Relaxed point defects in Mg5Te4Se (P3m1)

Each is one defect in a periodic cell, named by the atoms that it adds and removes. Nearby atoms may have rearranged, and its site needn't be the most stable one. Unless it was free, the lattice is the bulk crystal's, which may come from another functional.

Sb in place of one Te atom (Mg40SbSe8Te31, charge +1), loosely relaxed in r2SCAN+rVV10:
80
Lattice="8.9805 0 0 4.4902 7.7773 0 0 0 36.4915" pbc="T T T"
Mg 4.621 0.083 0.058
Mg 6.795 4.048 0.188
Mg 4.656 7.745 0.189
Se 9.172 2.701 0.476
Se 4.598 2.674 0.645
Se 11.34 6.544 0.643
Se 6.927 6.594 0.756
Mg 4.524 2.625 3.224
Mg 9.103 2.653 3.15
Mg 11.271 6.49 3.223
Mg 6.855 6.542 3.315
Te 0.054 0.055 4.072
Te 6.819 3.893 4.071
Te 4.593 0.055 4.22
Te 2.304 3.92 4.198
Mg 0.037 0.037 6.924
Mg 6.784 3.908 6.923
Mg 4.543 0.037 7.037
Mg 2.285 3.918 7.026
Se 9.016 2.618 7.546
Se 6.768 6.505 7.515
Se 4.551 2.643 7.564
Se 11.292 6.519 7.565
Mg 4.5 2.603 10.136
Mg 8.957 2.578 10.121
Mg 6.71 6.466 10.095
Mg 11.241 6.483 10.137
Te 8.96 7.764 11.033
Te 6.731 3.89 11.101
Te 11.206 3.875 11.054
Te 4.49 7.77 11.102
Mg 8.92 7.75 13.84
Mg 6.697 3.875 13.902
Mg 11.169 3.863 13.86
Mg 13.433 7.761 13.903
Te 4.438 2.566 14.8
Te 11.169 6.462 14.8
Te 8.937 2.574 14.864
Te 6.695 6.464 14.866
Mg 4.335 2.5 17.585
Mg 11.069 6.391 17.585
Mg 8.826 2.496 17.653
Mg 6.593 6.392 17.657
Te 6.56 3.784 18.594
Te 11.077 3.8 18.582
Te 8.841 7.695 18.595
Te 13.299 7.666 18.594
Mg 11.022 3.777 21.35
Mg 6.486 3.765 21.373
Mg 13.236 7.632 21.374
Mg 8.833 7.694 21.37
Te 8.763 2.474 22.265
Te 6.568 6.389 22.254
Te 4.248 2.487 22.447
Te 11.011 6.331 22.452
Mg 8.62 2.382 25.013
Mg 6.519 6.351 24.998
Mg 4.165 2.372 25.225
Mg 10.887 6.296 25.233
Te 6.404 3.772 25.974
Te 13.216 7.548 25.977
Te 10.806 3.633 26.294
Te 8.697 7.604 26.272
Mg 7.048 4.072 28.649
Mg 0.325 0.176 28.658
Sb 9.619 2.963 28.825
Mg 4.64 0.095 29.019
Te 6.891 6.559 29.899
Te 5.037 2.672 30.049
Mg 2.756 4.197 30.002
Te 11.563 6.936 30.042
Mg 6.889 6.563 32.662
Mg 4.747 2.612 32.805
Mg 11.358 6.701 32.798
Te 2.365 3.962 33.456
Te 4.579 0.06 33.753
Te 6.792 4.075 33.881
Te 4.678 7.708 33.879
Mg 9.058 2.622 34.179
Mg 2.489 4.035 36.369

Sb in place of one Te atom (Mg90SbSe18Te71, charge -1), relaxed in r2SCAN+rVV10:
180
Lattice="13.4707 0 0 6.7354 11.666 0 0 0 36.4915" pbc="T T T"
Mg 6.732 11.658 0.501
Se 4.499 2.595 0.595
Se 8.981 2.591 0.596
Se 13.476 2.679 0.576
Se 6.738 6.482 0.594
Se 11.231 6.483 0.589
Se 15.713 6.481 0.589
Se 9.064 10.327 0.577
Se 17.877 10.321 0.578
Se 13.47 10.365 0.587
Mg 4.479 2.58 3.166
Mg 8.983 2.575 3.166
Mg 13.465 2.576 3.153
Mg 6.726 6.488 3.164
Mg 11.214 6.468 3.156
Mg 15.707 6.464 3.155
Mg 8.975 10.361 3.152
Mg 13.456 10.362 3.154
Mg 17.934 10.35 3.155
Sb 20.186 11.644 3.891
Te 2.247 3.893 4.131
Te 6.732 3.884 4.126
Te 11.21 3.894 4.128
Te 17.935 7.742 4.135
Te 8.984 7.75 4.129
Te 13.461 7.767 4.13
Te 11.238 11.656 4.135
Te 15.676 11.654 4.136
Mg 0.008 0.002 6.638
Mg 6.743 3.893 6.913
Mg 11.244 3.888 6.903
Mg 15.711 3.89 6.907
Mg 8.991 7.792 6.904
Mg 13.476 7.78 6.92
Mg 17.962 7.793 6.909
Mg 11.225 11.66 6.909
Mg 15.73 11.658 6.91
Se 13.48 2.588 7.545
Se 8.982 10.378 7.547
Se 4.498 2.597 7.578
Se 8.99 2.595 7.577
Se 6.743 6.488 7.577
Se 11.234 6.484 7.58
Se 15.721 6.485 7.583
Se 13.478 10.371 7.585
Se 17.975 10.377 7.55
Mg 4.479 2.583 10.127
Mg 8.976 2.581 10.127
Mg 13.464 2.568 10.084
Mg 6.727 6.475 10.127
Mg 11.215 6.469 10.127
Mg 15.708 6.472 10.13
Mg 8.959 10.369 10.087
Mg 13.463 10.361 10.132
Mg 17.969 10.369 10.091
Te 6.727 3.879 11.119
Te 11.227 3.872 11.113
Te 15.699 3.875 11.113
Te 8.973 7.778 11.111
Te 13.46 7.766 11.123
Te 17.953 7.778 11.114
Te 11.208 11.653 11.113
Te 15.717 11.651 11.114
Te 20.201 11.66 11.123
Mg 0.009 0.007 13.898
Mg 4.497 0.006 13.894
Mg 8.99 0.007 13.895
Mg 2.252 3.894 13.893
Mg 6.744 3.896 13.901
Mg 11.236 3.894 13.893
Mg 4.499 7.786 13.895
Mg 8.989 7.786 13.892
Mg 13.479 7.784 13.903
Te 4.497 2.599 14.88
Te 8.99 2.6 14.881
Te 13.479 2.6 14.884
Te 6.744 6.49 14.88
Te 11.232 6.486 14.879
Te 15.726 6.486 14.88
Te 8.99 10.375 14.884
Te 13.479 10.378 14.881
Te 17.968 10.377 14.884
Mg 4.48 2.581 17.666
Mg 8.97 2.581 17.667
Mg 13.46 2.581 17.667
Mg 6.725 6.47 17.667
Mg 11.215 6.469 17.666
Mg 15.705 6.47 17.666
Mg 8.97 10.358 17.667
Mg 13.461 10.359 17.667
Mg 17.95 10.358 17.668
Te 6.725 3.877 18.643
Te 11.215 3.878 18.643
Te 15.706 3.878 18.642
Te 8.97 7.765 18.642
Te 13.46 7.766 18.643
Te 17.95 7.766 18.642
Te 11.215 11.655 18.642
Te 15.705 11.655 18.643
Te 20.195 11.655 18.642
Mg 0.009 0.007 21.434
Mg 4.498 0.008 21.435
Mg 8.991 0.007 21.435
Mg 2.254 3.895 21.434
Mg 6.745 3.895 21.436
Mg 11.235 3.895 21.435
Mg 4.499 7.785 21.435
Mg 8.989 7.785 21.434
Mg 13.48 7.784 21.436
Te 4.498 2.6 22.403
Te 8.991 2.599 22.403
Te 13.481 2.599 22.403
Te 6.745 6.49 22.401
Te 11.234 6.488 22.402
Te 15.727 6.487 22.403
Te 8.989 10.378 22.403
Te 13.479 10.379 22.401
Te 17.972 10.378 22.403
Mg 4.474 2.58 25.204
Mg 8.979 2.579 25.204
Mg 13.462 2.578 25.202
Mg 6.727 6.478 25.201
Mg 11.215 6.466 25.203
Mg 15.708 6.466 25.203
Mg 8.968 10.362 25.202
Mg 13.461 10.363 25.2
Mg 17.955 10.361 25.202
Te 6.728 3.88 26.141
Te 13.462 7.768 26.147
Te 11.222 3.875 26.171
Te 15.701 3.876 26.171
Te 8.974 7.772 26.163
Te 17.95 7.77 26.162
Te 11.213 11.653 26.165
Te 15.709 11.653 26.164
Te 20.197 11.655 26.174
Mg 6.74 3.892 28.944
Mg 0.003 0.005 28.983
Mg 11.249 3.877 28.982
Mg 15.7 3.876 28.981
Mg 8.984 7.797 28.973
Mg 13.474 7.778 28.951
Mg 17.966 7.794 28.972
Mg 11.213 11.662 28.974
Mg 15.734 11.662 28.973
Te 4.496 2.596 29.902
Te 8.982 2.597 29.904
Te 6.74 6.482 29.903
Te 11.23 6.483 29.903
Te 15.719 6.482 29.901
Te 13.473 10.37 29.897
Te 13.475 2.579 29.982
Te 8.974 10.379 29.961
Te 17.973 10.377 29.958
Mg 4.479 2.58 32.708
Mg 8.966 2.579 32.71
Mg 6.723 6.468 32.709
Mg 11.214 6.466 32.708
Mg 15.699 6.464 32.706
Mg 13.456 10.353 32.702
Mg 13.455 2.496 32.819
Mg 8.9 10.394 32.793
Mg 18.009 10.392 32.791
Te 2.236 3.874 33.65
Te 8.969 7.76 33.648
Te 17.944 7.758 33.646
Te 11.214 11.655 33.644
Te 15.696 11.653 33.646
Te 6.722 3.875 33.659
Te 11.207 3.876 33.654
Te 13.457 7.763 33.655
Te 20.189 11.641 33.916
Mg 2.252 3.896 36.457
Mg 6.74 3.89 36.469
Mg 11.225 3.897 36.462
Mg 8.991 7.771 36.456
Mg 13.471 7.775 36.461
Mg 17.951 7.767 36.453
Mg 11.238 11.664 36.451
Mg 15.703 11.66 36.453

Sb in place of one Te atom (Mg90SbSe18Te71, atomic moments summing to 0.5 μB), relaxed in r2SCAN+rVV10:
180
Lattice="13.4707 0 0 6.7354 11.666 0 0 0 36.4915" pbc="T T T"
Se 17.932 10.34 0.537
Se 4.451 2.561 0.594
Se 8.949 2.569 0.596
Se 13.429 2.595 0.558
Se 6.706 6.446 0.597
Se 11.198 6.46 0.585
Se 15.69 6.461 0.6
Se 8.958 10.32 0.558
Se 13.444 10.348 0.605
Mg 13.325 2.57 3.118
Mg 11.198 6.457 3.146
Mg 8.858 10.218 3.112
Mg 17.949 10.312 3.066
Mg 4.407 2.534 3.155
Mg 8.932 2.566 3.158
Mg 6.697 6.408 3.159
Mg 15.682 6.443 3.162
Mg 13.426 10.347 3.166
Te 6.66 3.815 4.135
Te 15.631 3.835 4.123
Te 11.141 3.896 4.15
Te 13.445 7.755 4.131
Te 17.946 7.758 4.135
Te 11.113 11.597 4.119
Te 15.733 11.628 4.127
Sb 0.025 0.028 4.212
Te 8.943 7.676 4.152
Mg 6.718 3.872 6.935
Mg 11.218 3.88 6.945
Mg 15.694 3.879 6.926
Mg 8.97 7.768 6.948
Mg 13.459 7.767 6.933
Mg 17.956 7.777 6.944
Mg 11.206 11.647 6.925
Mg 15.718 11.654 6.939
Mg 0.016 0.008 6.989
Se 4.471 2.577 7.563
Se 8.968 2.58 7.571
Se 13.462 2.618 7.618
Se 6.722 6.466 7.573
Se 11.218 6.475 7.577
Se 15.711 6.475 7.564
Se 8.998 10.344 7.614
Se 13.465 10.366 7.559
Se 17.95 10.359 7.585
Mg 4.468 2.573 10.127
Mg 8.961 2.576 10.133
Mg 6.716 6.464 10.135
Mg 11.206 6.466 10.137
Mg 15.699 6.466 10.128
Mg 13.454 10.355 10.124
Mg 17.942 10.355 10.143
Mg 13.453 2.596 10.164
Mg 8.976 10.347 10.161
Te 6.713 3.87 11.106
Te 11.197 3.878 11.125
Te 15.709 3.881 11.122
Te 8.96 7.753 11.124
Te 13.454 7.764 11.106
Te 17.943 7.761 11.113
Te 11.219 11.654 11.12
Te 15.695 11.651 11.113
Te 20.192 11.654 11.111
Mg 0.004 0.003 13.903
Mg 4.497 0.004 13.911
Mg 8.984 0.004 13.906
Mg 2.252 3.894 13.912
Mg 6.737 3.891 13.9
Mg 11.226 3.892 13.913
Mg 4.494 7.78 13.906
Mg 8.984 7.778 13.912
Mg 13.474 7.781 13.9
Te 4.496 2.596 14.875
Te 8.98 2.595 14.873
Te 13.475 2.596 14.87
Te 6.738 6.482 14.872
Te 11.232 6.486 14.873
Te 15.718 6.489 14.871
Te 8.984 10.373 14.871
Te 13.477 10.371 14.873
Te 17.966 10.374 14.869
Mg 4.477 2.58 17.666
Mg 8.966 2.58 17.665
Mg 13.457 2.58 17.663
Mg 6.721 6.468 17.664
Mg 11.212 6.469 17.664
Mg 15.702 6.469 17.663
Mg 8.967 10.358 17.663
Mg 13.458 10.356 17.664
Mg 17.947 10.357 17.662
Te 6.722 3.877 18.63
Te 11.212 3.876 18.628
Te 15.703 3.878 18.628
Te 8.967 7.766 18.628
Te 13.457 7.765 18.629
Te 17.948 7.766 18.628
Te 11.213 11.654 18.629
Te 15.703 11.654 18.628
Te 20.193 11.654 18.628
Mg 0.002 0.001 21.421
Mg 4.492 0.001 21.421
Mg 8.982 0.001 21.421
Mg 2.246 3.89 21.421
Mg 6.737 3.89 21.422
Mg 11.227 3.89 21.42
Mg 4.492 7.779 21.421
Mg 8.982 7.778 21.42
Mg 13.472 7.778 21.421
Te 4.491 2.593 22.384
Te 8.981 2.593 22.384
Te 13.471 2.593 22.384
Te 6.736 6.482 22.384
Te 11.226 6.481 22.384
Te 15.716 6.482 22.384
Te 8.981 10.37 22.384
Te 13.472 10.37 22.384
Te 17.962 10.37 22.384
Mg 4.478 2.582 25.176
Mg 8.969 2.582 25.175
Mg 13.459 2.582 25.176
Mg 6.724 6.471 25.176
Mg 11.213 6.471 25.176
Mg 15.704 6.471 25.176
Mg 8.968 10.359 25.176
Mg 13.458 10.36 25.176
Mg 17.949 10.36 25.176
Te 6.724 3.879 26.136
Te 11.215 3.879 26.138
Te 15.704 3.879 26.138
Te 8.969 7.768 26.138
Te 13.459 7.768 26.137
Te 17.95 7.768 26.138
Te 11.214 11.657 26.138
Te 15.705 11.657 26.138
Te 20.195 11.657 26.138
Mg 6.729 3.883 28.928
Mg 11.221 3.884 28.93
Mg 15.71 3.884 28.931
Mg 8.976 7.774 28.93
Mg 13.466 7.774 28.928
Mg 17.955 7.773 28.93
Mg 11.219 11.661 28.931
Mg 15.71 11.661 28.93
Mg 20.202 11.662 28.931
Te 4.484 2.587 29.896
Te 8.974 2.587 29.894
Te 13.464 2.587 29.898
Te 6.729 6.475 29.893
Te 11.221 6.477 29.893
Te 15.709 6.476 29.895
Te 8.974 10.365 29.898
Te 13.464 10.365 29.897
Te 17.956 10.365 29.897
Mg 4.462 2.568 32.688
Mg 8.948 2.57 32.684
Mg 13.442 2.567 32.691
Mg 6.706 6.45 32.683
Mg 11.2 6.459 32.683
Mg 15.687 6.457 32.686
Mg 8.949 10.347 32.69
Mg 13.441 10.346 32.688
Mg 17.938 10.349 32.689
Te 11.192 3.867 33.636
Te 15.688 3.866 33.648
Te 8.95 7.749 33.636
Te 17.934 7.752 33.642
Te 11.197 11.642 33.649
Te 15.687 11.643 33.645
Te 6.705 3.862 33.656
Te 13.443 7.755 33.653
Te 20.18 11.645 33.658
Mg 11.186 3.873 36.426
Mg 15.683 3.87 36.442
Mg 8.95 7.736 36.424
Mg 17.935 7.735 36.431
Mg 13.443 7.754 36.448
Mg 11.195 11.635 36.444
Mg 15.677 11.648 36.435
Mg 6.698 3.854 36.45
Mg 20.19 11.654 36.461
